Relaxed point defects in GaAl7N8 (Cm)

Each is one defect in a periodic cell, named by the atoms that it adds and removes. Nearby atoms may have rearranged, and its site needn't be the most stable one. Unless it was free, the lattice is the bulk crystal's, which may come from another functional.

Ca in place of one Ga atom (Al28CaGa3N32, charge -1), loosely relaxed in r2SCAN:
64
Lattice="-5.009 -6.2308 -5.3956 5.009 -6.2308 5.3956 -5.0095 -6.2308 5.397" pbc="T T T"
Al -4.99 -7.835 -2.668
N -4.367 -9.385 -1.804
Al -2.478 -9.358 -1.794
N -4.418 -6.229 -1.814
Al -2.515 -6.229 -1.806
Al -2.478 -3.101 -1.793
N -6.952 -12.46 0.004
Al -4.995 -12.46 0.008
Ga -5.019 -9.358 -0.007
N -1.893 -9.353 0.007
N -6.952 -9.327 -0.013
Al 0.023 -9.31 0.024
Al -4.99 -6.229 -0.011
N -1.961 -6.229 -0.003
N -1.893 -3.105 0.007
Al -7.494 -10.865 0.934
N -4.441 -10.92 0.949
Al -2.546 -10.899 0.909
N -4.387 -7.778 0.865
Al -2.501 -7.797 0.896
N 0.624 -7.774 0.913
Al -2.501 -4.662 0.896
N 0.624 -4.685 0.913
N 0.703 -10.652 1.053
N 0.703 -1.807 1.053
Al -4.988 -7.784 2.642
N -6.888 -14.017 2.734
Al -5.005 -14.019 2.723
N -1.895 -14.025 2.701
N -6.888 -10.903 2.734
Al -5.005 -10.901 2.723
N -1.895 -10.894 2.701
Al 0.019 -10.854 2.727
N -1.875 -7.813 2.68
Al 0.01 -7.791 2.687
Al 0.01 -4.668 2.687
N -1.875 -4.645 2.68
N -4.285 -6.229 3.283
Al -2.463 -6.229 3.543
N -4.415 -15.586 3.598
Al -2.51 -15.58 3.59
N -4.369 -12.46 3.559
Al -2.471 -12.46 3.59
N -4.416 -9.334 3.598
Al -2.511 -9.34 3.589
N 0.642 -9.304 3.591
N 0.547 -6.229 3.576
Al 2.452 -6.229 3.585
Ga -5.018 -12.461 5.385
N -1.885 -12.46 5.391
Al -4.986 -9.38 5.421
N -1.944 -9.362 5.381
Ga -0.01 -9.331 5.388
Ca -4.964 -6.229 5.383
N 2.807 -6.229 5.391
Al -2.498 -14.008 6.293
Al -2.498 -10.912 6.292
N 0.622 -10.911 6.261
Al -2.485 -7.824 6.33
N 0.567 -7.77 6.344
Al 2.463 -7.79 6.305
Al 0.021 -10.904 8.037
N -1.893 -14.008 8.087
N -1.893 -10.912 8.086

Ca in place of one Ga atom (Al28CaGa3N32, charge +1, atomic moments summing to 1.5 μB), loosely relaxed in r2SCAN:
64
Lattice="-5.009 -6.2308 -5.3956 5.009 -6.2308 5.3956 -5.0095 -6.2308 5.397" pbc="T T T"
Al -5.026 -7.832 -2.614
N -4.368 -9.382 -1.819
Al -2.477 -9.362 -1.801
N -4.42 -6.229 -1.826
Al -2.509 -6.229 -1.802
Al -2.477 -3.096 -1.801
Ca -9.914 -12.461 0.042
N -6.974 -12.46 0.003
N -1.903 -9.353 0.002
N -6.953 -9.328 -0.019
Ga -5.012 -9.348 -0.009
Al -4.995 -6.229 -0.002
N -1.962 -6.229 -0.003
Ga -0.02 -6.229 -0.019
N -1.903 -3.106 0.003
Al -7.419 -10.86 0.934
N -4.443 -10.925 0.935
Al -2.549 -10.888 0.909
N -4.391 -7.773 0.875
Al -2.506 -7.792 0.899
N 0.629 -7.787 0.914
Al -2.506 -4.666 0.899
N 0.629 -4.671 0.914
N 0.722 -10.593 1.077
N 0.723 -1.866 1.077
Al -5.003 -7.785 2.647
N -6.891 -14.018 2.731
Al -5.001 -14.017 2.717
N -1.903 -14.024 2.695
N -6.891 -10.902 2.73
Al -5.001 -10.902 2.717
N -1.903 -10.896 2.695
N -1.879 -7.809 2.682
Al 0.004 -7.787 2.688
Al 0.004 -4.672 2.688
N -1.879 -4.649 2.682
Al -0.017 -10.857 2.78
N -4.309 -6.229 3.338
Al -2.462 -6.229 3.533
N -4.419 -15.587 3.592
Al -2.516 -15.584 3.583
N -4.377 -12.46 3.557
Al -2.485 -12.46 3.592
N -4.419 -9.332 3.592
Al -2.515 -9.336 3.583
N 0.641 -9.307 3.577
N 0.556 -6.229 3.576
Al 2.464 -6.229 3.57
Al -5.024 -15.501 5.373
N -1.889 -12.46 5.385
Al -5.024 -9.42 5.372
N -1.944 -9.362 5.377
Ga -0.003 -9.341 5.387
Al 0.016 -6.229 5.389
N 2.856 -6.229 5.393
Al -2.487 -14.003 6.29
Al -2.487 -10.917 6.29
N 0.618 -10.916 6.271
Al -2.409 -7.829 6.33
N 0.566 -7.764 6.331
Al 2.46 -7.801 6.305
Al 0.006 -10.904 8.043
N -1.897 -14.009 8.084
N -1.897 -10.911 8.084

Ca in place of one Ga atom (Al28CaGa3N32, charge +3), loosely relaxed in r2SCAN:
64
Lattice="-5.009 -6.2308 -5.3956 5.009 -6.2308 5.3956 -5.0095 -6.2308 5.397" pbc="T T T"
N -4.034 -6.981 -4.063
N -3.974 -5.681 -3.983
Al -5.058 -7.744 -2.512
N -4.406 -9.352 -1.858
Al -7.532 -9.38 -1.811
Al -2.532 -9.389 -1.847
Al -2.525 -6.265 -1.727
N -4.424 -6.281 -1.581
N -7.043 -9.405 0.007
N -1.91 -9.385 -0.002
Ga -5.061 -9.345 -0.015
N -1.927 -6.266 0.041
Ga 0.01 -6.149 0.019
N -1.916 -3.116 -0.019
Al -7.222 -11.033 0.896
N -4.495 -10.925 0.925
Al -2.642 -10.915 0.95
N -4.437 -7.816 0.93
Al -2.573 -7.799 0.947
N 0.624 -7.763 0.918
Al -2.518 -4.686 0.904
N 0.623 -4.566 0.929
Al -4.994 -14.001 2.621
N -6.901 -14.032 2.725
N -1.907 -14.04 2.696
N -6.912 -10.956 2.748
Al -5.018 -10.94 2.702
N -1.893 -10.937 2.688
Al -5.023 -7.787 2.707
N -1.901 -7.842 2.681
Al -0.031 -7.813 2.671
N -1.912 -4.661 2.672
Al -0.039 -4.668 2.691
Al -0.031 -11.028 2.914
N -4.318 -6.227 3.365
N 0.61 -9.389 3.484
Al -2.469 -6.255 3.537
Al 2.438 -6.278 3.536
N 0.573 -6.242 3.487
N -4.449 -15.591 3.58
N -4.391 -12.488 3.565
Al -2.499 -12.489 3.616
N -4.412 -9.368 3.571
Al -2.507 -9.357 3.582
Al 2.491 -9.356 3.552
Ca -5.277 -17.74 5.073
Al -5.222 -15 5.119
Al -5.124 -9.564 5.22
Ga -0.014 -9.356 5.335
N -1.74 -6.261 5.285
Al 0.143 -6.251 5.308
N -1.939 -12.475 5.423
N -1.988 -9.343 5.389
N 2.778 -6.23 5.381
Al -0.043 -12.493 5.514
N 0.619 -10.908 6.237
Al -2.504 -14.047 6.309
Al -2.494 -10.904 6.309
N 0.588 -7.805 6.279
Al 2.482 -7.795 6.289
Al -2.261 -7.729 6.255
Al 0.03 -10.905 7.946
N -1.909 -14.05 8.086
N -1.869 -10.933 8.101

Ca in place of one Ga atom (Al28CaGa3N32, atomic moments summing to 0.7 μB), loosely relaxed in r2SCAN:
64
Lattice="-5.009 -6.2308 -5.3956 5.009 -6.2308 5.3956 -5.0095 -6.2308 5.397" pbc="T T T"
Al -5.016 -7.839 -2.636
N -4.367 -9.385 -1.813
Al -2.477 -9.362 -1.799
N -4.42 -6.229 -1.831
Al -2.512 -6.23 -1.809
Al -2.477 -3.096 -1.799
N -6.978 -12.46 0.007
N -1.901 -9.35 0.004
N -6.95 -9.32 -0.02
Ga -5.013 -9.349 -0.005
Al -4.993 -6.229 -0.012
N -1.963 -6.229 -0.007
N -1.902 -3.108 0.004
Ca -9.905 -12.459 0.075
Al -7.446 -10.852 0.932
N -4.444 -10.924 0.935
Al -2.547 -10.904 0.9
N -4.39 -7.771 0.872
Al -2.506 -7.793 0.898
N 0.627 -7.774 0.918
Al -2.506 -4.665 0.898
N 0.626 -4.685 0.918
N 0.715 -10.586 1.066
N 0.715 -1.872 1.066
N -6.891 -14.019 2.729
Al -5.002 -14.018 2.712
N -1.901 -14.025 2.694
N -6.891 -10.901 2.729
Al -5.003 -10.903 2.712
N -1.901 -10.895 2.694
Al -4.996 -7.777 2.651
N -1.879 -7.809 2.681
Al 0.006 -7.781 2.694
Al 0.006 -4.677 2.693
N -1.879 -4.649 2.681
Al -0.007 -10.85 2.76
N -4.311 -6.229 3.341
Al -2.477 -6.229 3.537
N -4.418 -15.583 3.592
Al -2.514 -15.581 3.583
N -4.375 -12.46 3.553
Al -2.481 -12.46 3.587
N -4.419 -9.337 3.591
Al -2.515 -9.338 3.583
N 0.642 -9.305 3.583
N 0.558 -6.229 3.585
Al 2.474 -6.229 3.592
Al -5.016 -15.505 5.383
Ga -5.027 -12.46 5.372
N -1.887 -12.46 5.382
Al -5.016 -9.415 5.383
N -1.941 -9.369 5.375
Ga -0.005 -9.34 5.391
Al 0.005 -6.229 5.395
N 2.869 -6.229 5.395
Al -2.49 -14.001 6.293
Al -2.49 -10.919 6.292
N 0.619 -10.919 6.267
Al -2.437 -7.837 6.327
N 0.565 -7.765 6.33
Al 2.462 -7.785 6.296
Al 0.013 -10.912 8.047
N -1.895 -14.01 8.084
N -1.895 -10.91 8.084

Ca in place of one Ga atom (Al28CaGa3N32, charge +2, atomic moments summing to 2.2 μB), relaxed in r2SCAN:
64
Lattice="-5.009 -6.2308 -5.3956 5.009 -6.2308 5.3956 -5.0095 -6.2308 5.397" pbc="T T T"
Al -5.019 -7.819 -2.632
N -4.369 -9.368 -1.812
Al -7.515 -9.349 -1.8
Al -2.483 -9.347 -1.796
N -4.418 -6.229 -1.816
Al -2.51 -6.229 -1.802
Al -2.483 -3.112 -1.796
N -6.999 -12.46 0.001
Al -5.021 -12.46 0.004
Ga -5.01 -9.353 -0.012
N -6.947 -9.332 -0.005
N -1.901 -9.346 0.003
Al -0.012 -9.276 -0.01
Al -4.998 -6.229 -0.008
N -1.954 -6.229 -0.003
Ga -0.014 -6.229 -0.013
Al -0.011 -3.182 -0.01
N -1.901 -3.112 0.003
Al -7.45 -10.86 0.943
N -4.436 -10.935 0.936
Al -2.542 -10.849 0.937
N -4.38 -7.764 0.886
Al -2.49 -7.786 0.897
N 0.632 -7.788 0.922
Al -2.49 -4.672 0.897
N 0.632 -4.671 0.922
N 0.692 -10.639 1.046
N 0.692 -1.819 1.046
Al -5.029 -7.857 2.623
N -6.887 -14.015 2.727
Al -4.999 -14.005 2.728
N -1.901 -14.024 2.706
N -6.887 -10.905 2.727
Al -4.999 -10.915 2.728
N -1.902 -10.895 2.705
N -1.874 -7.811 2.685
Al 0.013 -7.804 2.69
Al 0.013 -4.654 2.69
N -1.874 -4.647 2.685
Al -0.01 -10.871 2.764
N -4.277 -6.229 3.228
Al -2.38 -6.229 3.533
Al 2.439 -6.229 3.534
N -4.414 -15.584 3.601
N -4.37 -12.46 3.568
Al -2.481 -12.46 3.602
N -4.414 -9.336 3.601
Al -2.506 -9.339 3.596
N 0.64 -9.321 3.583
N 0.543 -6.229 3.592
N -1.886 -12.46 5.396
N -1.938 -9.357 5.391
Ga -0.001 -9.336 5.384
Ca -4.903 -6.229 5.36
N 2.807 -6.229 5.395
Al -2.489 -14.005 6.289
Al -2.489 -10.915 6.289
N 0.629 -10.925 6.281
Al -2.441 -7.829 6.338
N 0.573 -7.754 6.331
Al 2.467 -7.84 6.333
Al -0.02 -10.832 8.018
N -1.899 -14.011 8.096
N -1.899 -10.909 8.096
